Relaxed surfaces of ZnAl7Co8 (Pm-3m)

Miller indices refer to the conventional cell with roughly a = 5.7 Å. A slab's termination, or an adsorbate's site, needn't be the most stable one. Unless it was free, the lattice is the bulk crystal's, which may come from another functional.

A (110) slab (21 Al, 24 Co and 3 Zn atoms), relaxed in r2SCAN with the first 16 atoms held:
48
Lattice="5.6244 0 0 0 8.0483 0 0 0 24.0869" pbc="T T F"
Co 1.411 0.235 11.05
Co 4.213 0.235 11.05
Al 0 2.246 11.041
Al 2.812 2.246 11.041
Co 1.411 4.257 11.033
Co 4.213 4.257 11.033
Al 0 6.27 11.041
Al 2.812 6.27 11.041
Al 0 0.281 13.053
Al 2.812 0.281 13.053
Co 1.411 2.285 13.052
Co 4.213 2.285 13.052
Zn 0 4.305 13.053
Al 2.812 4.305 13.053
Co 1.411 6.326 13.054
Co 4.213 6.326 13.054
Al 0 6.167 6.932
Al 2.812 6.173 6.943
Co 1.404 0.137 7.048
Co 4.22 0.137 7.048
Al 0 2.165 6.956
Al 2.812 2.159 6.958
Co 1.412 4.164 7.036
Co 4.213 4.163 7.036
Zn 0 0.196 9.043
Al 2.812 0.198 9.034
Co 1.411 2.207 9.048
Co 4.214 2.207 9.048
Al 0 4.217 9.016
Al 2.812 4.219 9.026
Co 1.408 6.221 9.041
Co 4.217 6.22 9.041
Co 1.403 0.322 15.056
Co 4.221 0.322 15.057
Al 0 2.336 15.064
Al 2.812 2.329 15.064
Co 1.418 4.352 15.064
Co 4.206 4.353 15.063
Al 0 6.348 15.056
Al 2.812 6.358 15.06
Co 1.403 6.453 17.046
Co 4.221 6.453 17.047
Al 2.812 0.413 17.131
Co 1.406 2.441 17.052
Co 4.219 2.441 17.052
Al 0 4.432 17.133
Al 2.812 4.433 17.137
Zn 0 0.418 17.194

A (210) slab (28 Al, 32 Co and 4 Zn atoms), relaxed in r2SCAN with the first 28 atoms held:
64
Lattice="5.6244 0 0 0 12.6363 0 0 0 24.2578" pbc="T T F"
Zn 0 2.623 10.205
Al 2.812 2.623 10.205
Al 0 8.941 10.205
Al 2.812 8.941 10.205
Co 1.411 4.538 10.849
Co 4.213 4.538 10.849
Co 1.411 10.85 10.837
Co 4.213 10.85 10.837
Al 0 0.119 11.486
Al 2.812 0.119 11.486
Al 0 6.438 11.486
Al 2.812 6.438 11.486
Co 1.411 2.025 12.135
Co 4.213 2.025 12.135
Co 1.411 8.337 12.123
Co 4.213 8.337 12.123
Al 0 3.934 12.767
Al 2.812 3.934 12.767
Zn 0 10.252 12.767
Al 2.812 10.252 12.767
Co 1.411 5.843 13.399
Co 4.213 5.843 13.399
Co 1.411 12.167 13.411
Co 4.213 12.167 13.411
Al 0 1.431 14.048
Al 2.812 1.431 14.048
Al 0 7.749 14.048
Al 2.812 7.749 14.048
Co 1.407 11.833 7.018
Co 4.217 11.834 7.018
Al 0 1.223 7.567
Al 2.812 1.215 7.571
Zn 0 7.735 7.667
Al 2.812 7.796 7.733
Co 1.41 3.12 8.269
Co 4.214 3.12 8.269
Co 1.398 9.601 8.29
Co 4.226 9.601 8.29
Al 0 5.074 8.84
Al 2.812 5.075 8.855
Al 2.812 11.447 8.974
Al 0 11.456 8.97
Co 1.409 6.98 9.524
Co 4.216 6.98 9.524
Co 1.409 0.715 9.58
Co 4.215 0.715 9.58
Co 1.414 3.385 14.732
Co 4.211 3.385 14.732
Co 1.415 9.655 14.677
Co 4.21 9.655 14.677
Al 0 11.551 15.278
Al 2.812 11.557 15.285
Al 2.812 5.321 15.396
Zn 0 5.29 15.476
Co 1.402 0.78 15.97
Co 4.222 0.78 15.97
Co 1.402 7.272 15.98
Co 4.223 7.272 15.98
Al 0 2.6 16.515
Al 2.812 2.579 16.521
Al 2.812 9.15 16.678
Al 0 9.157 16.684
Co 1.405 11.178 17.233
Co 4.22 11.178 17.233

A (211) slab (35 Al, 40 Co and 5 Zn atoms, net moment 3.4 μB), relaxed in r2SCAN:
80
Lattice="7.9541 0 0 0 9.8188 0 0 0 25.6896" pbc="T T F"
Al 5.956 1.677 7.044
Al 5.977 6.583 7.038
Co 5.97 4.118 7.122
Co 5.983 9.03 7.141
Zn 3.893 0.142 8.097
Al 0.061 0.161 8.153
Co 3.994 2.577 8.186
Co 7.922 2.586 8.181
Al 0.061 5.058 8.152
Al 3.925 5.059 8.163
Co 4.02 7.481 8.177
Co 7.933 7.498 8.165
Co 1.98 1.034 9.321
Al 1.981 3.459 9.308
Co 1.993 5.93 9.306
Al 2.001 8.373 9.301
Co 5.96 0.957 9.391
Al 5.963 3.422 9.398
Co 5.962 5.861 9.391
Al 5.973 8.326 9.41
Al 0.001 1.834 10.511
Al 3.967 1.837 10.514
Co 3.967 4.298 10.507
Co 7.953 4.284 10.514
Zn 0.01 6.746 10.511
Al 3.97 6.745 10.509
Co 0.01 9.213 10.513
Co 3.977 9.206 10.513
Al 1.992 0.242 11.656
Al 5.965 0.224 11.684
Co 1.978 2.69 11.683
Co 5.97 2.671 11.683
Al 5.963 5.133 11.688
Al 1.984 5.153 11.655
Co 1.998 7.608 11.689
Co 5.96 7.587 11.697
Co 0.005 1.075 12.835
Co 3.97 1.064 12.845
Al 0.001 3.529 12.845
Zn 3.974 3.529 12.845
Co 3.97 5.994 12.845
Al 0.005 8.438 12.845
Al 3.975 8.438 12.845
Co 0.005 5.983 12.854
Al 1.984 1.905 14.035
Al 5.963 1.925 14.001
Co 1.978 4.368 14.007
Co 5.97 4.387 14.006
Al 1.992 6.816 14.033
Al 5.965 6.834 14.006
Co 1.998 9.269 14.001
Co 5.96 9.29 13.992
Zn 0.01 0.311 15.179
Al 3.97 0.312 15.181
Co 3.967 2.759 15.183
Co 7.953 2.774 15.176
Al 0.001 5.224 15.179
Al 3.967 5.221 15.176
Co 0.01 7.664 15.176
Co 3.977 7.67 15.177
Co 5.962 1.197 16.299
Al 5.963 3.635 16.292
Co 5.96 6.101 16.298
Al 5.973 8.55 16.28
Co 1.993 1.128 16.383
Al 1.981 3.599 16.381
Co 1.98 6.024 16.368
Al 2.001 8.504 16.389
Al 0.061 1.999 17.538
Al 3.925 1.999 17.527
Co 3.994 4.481 17.504
Co 7.922 4.472 17.508
Al 0.061 6.897 17.536
Co 4.02 9.396 17.512
Co 7.933 9.379 17.525
Zn 3.893 6.916 17.593
Co 5.983 7.847 18.549
Co 5.97 2.94 18.568
Al 5.956 5.381 18.645
Al 5.977 0.475 18.652

A (111) slab (28 Al, 32 Co and 4 Zn atoms, net moment 0.6 μB), relaxed in r2SCAN with the first 20 atoms held:
64
Lattice="7.9541 0 0 3.977 6.997 0 0 0 27.1099" pbc="T T F"
Co 1.996 1.405 11.926
Co 5.958 1.405 11.926
Co 3.977 4.889 11.924
Co 7.954 4.897 11.912
Al 3.977 2.584 12.74
Al 7.954 2.584 12.74
Al 5.966 6.082 12.74
Al 9.943 6.082 12.74
Co 3.977 0.279 13.556
Co 7.954 0.271 13.568
Co 5.958 3.763 13.554
Co 9.95 3.763 13.554
Al 1.989 1.454 14.376
Al 5.966 1.454 14.376
Al 3.977 4.952 14.376
Zn 7.954 4.952 14.376
Co 3.977 2.637 15.184
Co 7.954 2.628 15.197
Co 5.958 6.142 15.198
Co 9.95 6.142 15.198
Co 2.016 1.39 7.217
Co 7.947 4.881 7.192
Al 7.783 2.436 7.765
Zn 4.132 2.571 7.755
Al 5.785 5.938 7.761
Al 10.057 6.069 7.789
Co 3.914 0.115 8.549
Co 9.887 3.615 8.546
Co 7.971 0.217 8.683
Co 6.02 3.739 8.699
Al 5.941 1.373 9.408
Al 3.968 4.846 9.408
Al 1.982 1.354 9.564
Al 7.965 4.863 9.552
Co 3.981 2.547 10.279
Co 7.941 2.545 10.306
Co 5.961 6.027 10.304
Co 9.951 6.048 10.263
Al 3.98 0.223 11.068
Zn 7.949 0.221 11.113
Al 5.959 3.719 11.104
Al 9.946 3.72 11.067
Al 3.982 0.317 16.011
Al 7.954 0.317 16.041
Al 9.948 3.818 16.011
Al 5.959 3.816 16.053
Co 2 1.504 16.803
Co 5.962 1.482 16.836
Co 3.963 4.995 16.839
Co 7.964 5.003 16.823
Al 7.948 2.673 17.562
Al 5.957 6.175 17.562
Al 9.96 6.18 17.699
Zn 4.012 2.685 17.759
Co 3.946 0.3 18.425
Co 9.905 3.827 18.428
Co 8.017 0.414 18.546
Co 6.03 3.925 18.592
Al 5.861 1.42 19.308
Al 2.179 1.607 19.33
Al 3.834 5.002 19.313
Al 8.133 5.104 19.353
Co 7.962 2.645 19.908
Co 5.958 6.17 19.913
